Relaxed structures: P-6m2 WN(10-10) on P6/mmm YSi2(11-20)

10 cells of WN(10-10) on 3 of YSi2(11-20), with [1-213] along [1-101]; the film is strained by +2.5% and −0.3% in the plane and −0.7% along its normal. The learned potential PET-MAD placed the film on the substrate, for up to three pairs of terminations. DFT then relaxed up to 6 Å on each side of the interface, with the rest of the substrate held and the rest of the film rigid, and the same atoms of each slab alone.

The interface (50 N, 36 Si, 50 W and 18 Y atoms), relaxed in r2SCAN+rVV10:
154
Lattice="3.9753 7.0437 0 -7.9507 7.0437 0 0 0 35.84" pbc="T T F"
Si -5.966 5.827 6.591
Si -1.99 5.827 6.591
Si 1.985 5.827 6.591
Si -5.964 8.275 6.587
Si -1.988 8.275 6.587
Si 1.987 8.275 6.587
Y -3.98 3.533 6.856
Y -0.005 3.533 6.856
Y -3.98 10.577 6.856
Y -0.003 0.005 8.646
Y -3.978 7.049 8.646
Y -0.003 7.049 8.646
Si -1.99 2.324 8.671
Si -1.992 4.73 8.674
Si 1.983 4.73 8.674
Si -5.965 9.368 8.671
Si -1.99 9.368 8.671
Si -1.992 11.773 8.674
Y -3.977 3.525 10.702
Y -0.002 3.525 10.702
Si -5.96 5.884 10.693
Si -1.984 5.884 10.693
Si 1.991 5.884 10.693
Si -5.964 8.21 10.69
Si -1.989 8.21 10.69
Si 1.986 8.21 10.69
Y -3.977 10.569 10.702
Y -0.008 0.022 12.695
Si -1.973 2.337 12.715
Si -1.998 4.744 12.744
Si 1.937 4.708 12.707
Y -3.967 7.046 12.715
Y -0.007 7.054 12.719
Si -5.949 9.382 12.691
Si -1.947 9.408 12.703
Si -2.012 11.782 12.711
Y -3.987 10.579 14.518
Y -3.96 3.508 14.58
Y -0.017 3.548 14.635
Si 1.972 5.909 14.737
Si -5.888 5.823 14.826
Si -1.985 8.235 14.763
Si -6.039 8.257 14.76
Si -1.975 5.815 14.937
Si 1.972 8.327 14.886
Si 2.154 4.516 16.614
Si -2.146 9.676 16.618
Y -3.915 13.838 16.717
Y 0.023 7.097 16.817
Y -4.088 7.419 16.759
Si -2.439 4.654 17.029
Si -1.514 2.33 17.053
Si 1.284 2.356 17.134
Si -5.045 4.714 17.123
N -2.329 4.936 18.829
N 0.37 5.76 18.846
N -5.918 7.078 18.849
N -0.297 8.414 18.85
N -1.542 2.191 18.868
N 1.182 2.853 18.878
N 3.27 6.408 18.896
N -3.19 7.764 18.893
N -3.935 10.615 18.948
N -1.097 11.313 18.872
W 2.263 4.635 19.521
W -2.179 9.534 19.516
W -1.349 6.761 19.637
W 1.426 7.409 19.637
W -4.917 8.861 19.622
W -2.955 12.358 19.627
W 0.27 1.067 19.664
W -3.338 3.181 19.678
W -0.546 3.949 19.681
W -4.161 6.058 19.666
N -5.354 10.289 21.247
N -2.506 10.916 21.242
N -0.137 2.463 21.273
N -3.745 4.653 21.267
N -1.001 5.391 21.289
N 1.831 6.009 21.255
N -7.296 6.706 21.298
N -4.552 7.473 21.294
N -1.75 8.165 21.257
N 1.078 8.789 21.287
W -1.939 3.563 22.018
W 0.805 4.27 22.001
W -3.531 9.211 22.027
W -0.726 9.9 22.005
W -4.334 12.004 22.027
W -5.529 5.669 22.051
W -2.759 6.396 22.063
W 0.041 7.086 22.059
W 2.841 7.774 22.063
W -6.316 8.499 22.058
N -1.549 2.155 23.681
N 1.234 2.859 23.681
N -2.344 4.972 23.681
N 0.438 5.676 23.681
N 3.221 6.381 23.681
N -5.922 7.085 23.681
N -3.139 7.79 23.681
N -0.357 8.494 23.681
N -3.934 10.607 23.681
N -1.152 11.311 23.681
W 0.241 1.099 24.495
W -3.337 3.212 24.495
W -0.554 3.916 24.495
W 2.229 4.62 24.495
W -4.132 6.029 24.495
W -1.349 6.733 24.495
W 1.434 7.438 24.495
W -4.927 8.847 24.495
W -2.144 9.551 24.495
W -2.939 12.368 24.495
N -0.156 2.509 26.115
N -3.734 4.622 26.115
N -0.951 5.326 26.115
N 1.832 6.031 26.115
N -7.311 6.735 26.115
N -4.529 7.44 26.115
N -1.746 8.144 26.115
N 1.037 8.848 26.115
N -5.324 10.257 26.115
N -2.541 10.961 26.115
W -1.944 3.564 26.954
W 0.839 4.269 26.954
W -5.521 5.678 26.954
W -2.739 6.382 26.954
W 0.044 7.086 26.954
W 2.827 7.791 26.954
W -6.316 8.495 26.954
W -3.534 9.199 26.954
W -0.751 9.904 26.954
W -4.329 12.017 26.954
N -1.545 2.156 28.599
N 1.238 2.861 28.599
N -2.34 4.974 28.599
N 0.443 5.678 28.599
N 3.226 6.383 28.599
N -5.918 7.087 28.599
N -3.135 7.792 28.599
N -0.352 8.496 28.599
N -3.93 10.609 28.599
N -1.147 11.313 28.599
W 0.244 1.1 29.291
W -3.334 3.213 29.291
W -0.551 3.918 29.291
W 2.231 4.622 29.291
W -4.129 6.031 29.291
W -1.346 6.735 29.291
W 1.436 7.44 29.291
W -4.924 8.848 29.291
W -2.142 9.553 29.291
W -2.937 12.37 29.291

The strained slab of P-6m2 WN(10-10) alone (50 N and 50 W atoms), relaxed in r2SCAN+rVV10:
100
Lattice="3.9753 7.0437 0 -7.9507 7.0437 0 0 0 24" pbc="T T F"
N -1.507 2.159 6.798
N 1.276 2.863 6.798
N -2.302 4.976 6.798
N 0.481 5.68 6.798
N 3.264 6.385 6.798
N -5.88 7.089 6.798
N -3.097 7.793 6.798
N -0.314 8.498 6.798
N -3.892 10.611 6.798
N -1.109 11.315 6.798
W 0.281 1.102 7.495
W -3.296 3.215 7.495
W -0.513 3.919 7.495
W 2.269 4.624 7.495
W -4.091 6.032 7.495
W -1.309 6.737 7.495
W 1.474 7.441 7.495
W -4.887 8.85 7.495
W -2.104 9.554 7.495
W -2.899 12.372 7.495
N -0.116 2.511 9.152
N -3.694 4.623 9.152
N -0.911 5.328 9.152
N 1.872 6.033 9.152
N -7.272 6.738 9.152
N -4.489 7.441 9.152
N -1.706 8.146 9.152
N 1.077 8.85 9.152
N -5.284 10.259 9.152
N -2.501 10.963 9.152
W -1.904 3.567 9.903
W 0.878 4.272 9.903
W -5.482 5.68 9.903
W -2.7 6.385 9.903
W 0.083 7.089 9.903
W 2.866 7.793 9.903
W -6.277 8.498 9.903
W -3.495 9.202 9.903
W -0.712 9.906 9.903
W -4.29 12.02 9.903
N -1.508 2.159 11.562
N 1.275 2.863 11.562
N -2.303 4.976 11.562
N 0.48 5.681 11.562
N 3.262 6.385 11.562
N -5.881 7.089 11.562
N -3.098 7.794 11.562
N -0.316 8.498 11.562
N -3.893 10.611 11.562
N -1.111 11.315 11.562
W 0.282 1.102 12.377
W -3.296 3.216 12.377
W -0.513 3.92 12.377
W 2.27 4.624 12.377
W -4.091 6.033 12.377
W -1.308 6.737 12.377
W 1.475 7.442 12.377
W -4.886 8.851 12.377
W -2.103 9.555 12.377
W -2.898 12.373 12.377
N -0.115 2.513 13.996
N -3.692 4.626 13.996
N -0.91 5.33 13.996
N 1.873 6.035 13.996
N -7.27 6.739 13.996
N -4.488 7.444 13.996
N -1.705 8.148 13.996
N 1.078 8.852 13.996
N -5.283 10.261 13.996
N -2.5 10.965 13.996
W -1.902 3.568 14.836
W 0.88 4.273 14.836
W -5.48 5.682 14.836
W -2.698 6.386 14.836
W 0.085 7.09 14.836
W 2.868 7.795 14.836
W -6.275 8.499 14.836
W -3.493 9.203 14.836
W -0.71 9.908 14.836
W -4.288 12.021 14.836
N -1.504 2.16 16.481
N 1.279 2.865 16.481
N -2.299 4.978 16.481
N 0.484 5.682 16.481
N 3.267 6.387 16.481
N -5.877 7.091 16.481
N -3.094 7.795 16.481
N -0.311 8.5 16.481
N -3.889 10.613 16.481
N -1.106 11.317 16.481
W 0.285 1.104 17.173
W -3.293 3.217 17.173
W -0.51 3.922 17.173
W 2.272 4.626 17.173
W -4.088 6.035 17.173
W -1.305 6.739 17.173
W 1.477 7.444 17.173
W -4.883 8.852 17.173
W -2.1 9.557 17.173
W -2.896 12.374 17.173
